Relaxed crystal structures

LaMnO4(OH)2 (F222), relaxed in r2SCAN:
{"group": "F222", "cell": {"a": 10.688, "b": 11.804, "c": 4.103}, "sites": [["La", "4a", 0, 0, 0], ["Mn", "4c", 0.25, 0.25, 0.25], ["O", "16k", 0.1626, 0.1717, 0.0278], ["O", "8e", 0.3801, 0, 0], ["H", "8e", 0.2902, 0, 0]]}

LaMoO4 (P-1), relaxed in r2SCAN:
{"group": "P-1", "cell": {"a": 5.692, "b": 6.491, "c": 5.054, "alpha": 77.37, "beta": 95.01, "gamma": 66.71}, "sites": [["La", "2i", 0.3428, 0.2669, 0.6139], ["Mo", "2i", 0.8741, 0.1793, 0.1063], ["O", "2i", 0.2336, 0.0607, 0.043], ["O", "2i", 0.7168, 0.0933, 0.3919], ["O", "2i", 0.946, 0.3817, 0.2922], ["O", "2i", 0.6751, 0.3953, 0.799]]}

LaNb3O6 (R32), relaxed in r2SCAN:
{"group": "R32", "cell": {"a": 5.062, "c": 18.408}, "sites": [["La", "3a", 0, 0, 0], ["Nb", "9e", 0.6682, 0, 0.5], ["O", "18f", 0.331, 0.0006, 0.096]]}

LaNb3O6 (Cm), relaxed in r2SCAN:
{"group": "Cm", "cell": {"a": 5.069, "b": 8.758, "c": 6.413, "beta": 105.36}, "sites": [["La", "2a", 0, 0, 0], ["Nb", "2a", 0.175, 0, 0.5146], ["Nb", "4b", 0.669, 0.1674, 0.5032], ["O", "2a", 0.5803, 0, 0.7172], ["O", "4b", 0.0714, 0.1679, 0.7182], ["O", "2a", 0.4272, 0, 0.2971], ["O", "4b", 0.9373, 0.1628, 0.2972]]}

LaNb2VO6 (Amm2), relaxed in r2SCAN:
{"group": "Amm2", "cell": {"a": 6.1, "b": 8.634, "c": 4.94}, "sites": [["La", "2a", 0, 0, 0], ["V", "2b", 0.5, 0, 0.3281], ["Nb", "4e", 0.5, 0.1679, 0.8231], ["O", "4c", 0.291, 0, 0.6554], ["O", "8f", 0.2923, 0.1625, 0.1617]]}

LaNb2VO6 (P1), relaxed in r2SCAN:
{"group": "P1", "cell": {"a": 4.97, "b": 4.959, "c": 6.38, "alpha": 82.6, "beta": 105.26, "gamma": 120.28}, "sites": [["La", "1a", 0, 0, 0], ["Nb", "1a", 0.1794, 0.005, 0.5145], ["Nb", "1a", 0.8405, 0.3392, 0.5021], ["V", "1a", 0.5062, 0.6696, 0.5048], ["O", "1a", 0.5828, -0.0006, 0.7127], ["O", "1a", 0.2486, 0.3467, 0.7156], ["O", "1a", 0.9007, 0.6674, 0.7138], ["O", "1a", 0.4314, -0.0053, 0.3007], ["O", "1a", 0.113, 0.3374, 0.3014], ["O", "1a", 0.7703, 0.6775, 0.3009]]}

LaAlMo2O6 (C2/m), relaxed in r2SCAN:
{"group": "C2/m", "cell": {"a": 4.877, "b": 9.298, "c": 5.943, "beta": 103.34}, "sites": [["La", "2c", 0, 0, 0.5], ["Al", "2b", 0, 0.5, 0], ["Mo", "4g", 0, 0.1837, 0], ["O", "4i", 0.2228, 0, 0.1715], ["O", "8j", 0.2043, 0.3533, 0.2011]]}

La2TiH2O4 (I4/mmm), relaxed in r2SCAN:
{"group": "I4/mmm", "cell": {"a": 3.922, "c": 14.544}, "sites": [["Ti", "2a", 0, 0, 0], ["La", "4e", 0, 0, 0.3387], ["O", "4c", 0, 0.5, 0], ["O", "4d", 0, 0.5, 0.25], ["H", "4e", 0, 0, 0.1247]]}

La2TiH2O4 (Fmm2), relaxed in r2SCANh:
{"group": "Fmm2", "cell": {"a": 5.63, "b": 14.151, "c": 5.657}, "sites": [["La", "8c", 0, 0.1611, 0], ["Ti", "4a", 0, 0, 0.4892], ["O", "8b", 0.25, 0.25, 0.2583], ["O", "8d", 0.2452, 0, 0.2835], ["H", "8c", 0, 0.1229, 0.5512]]}
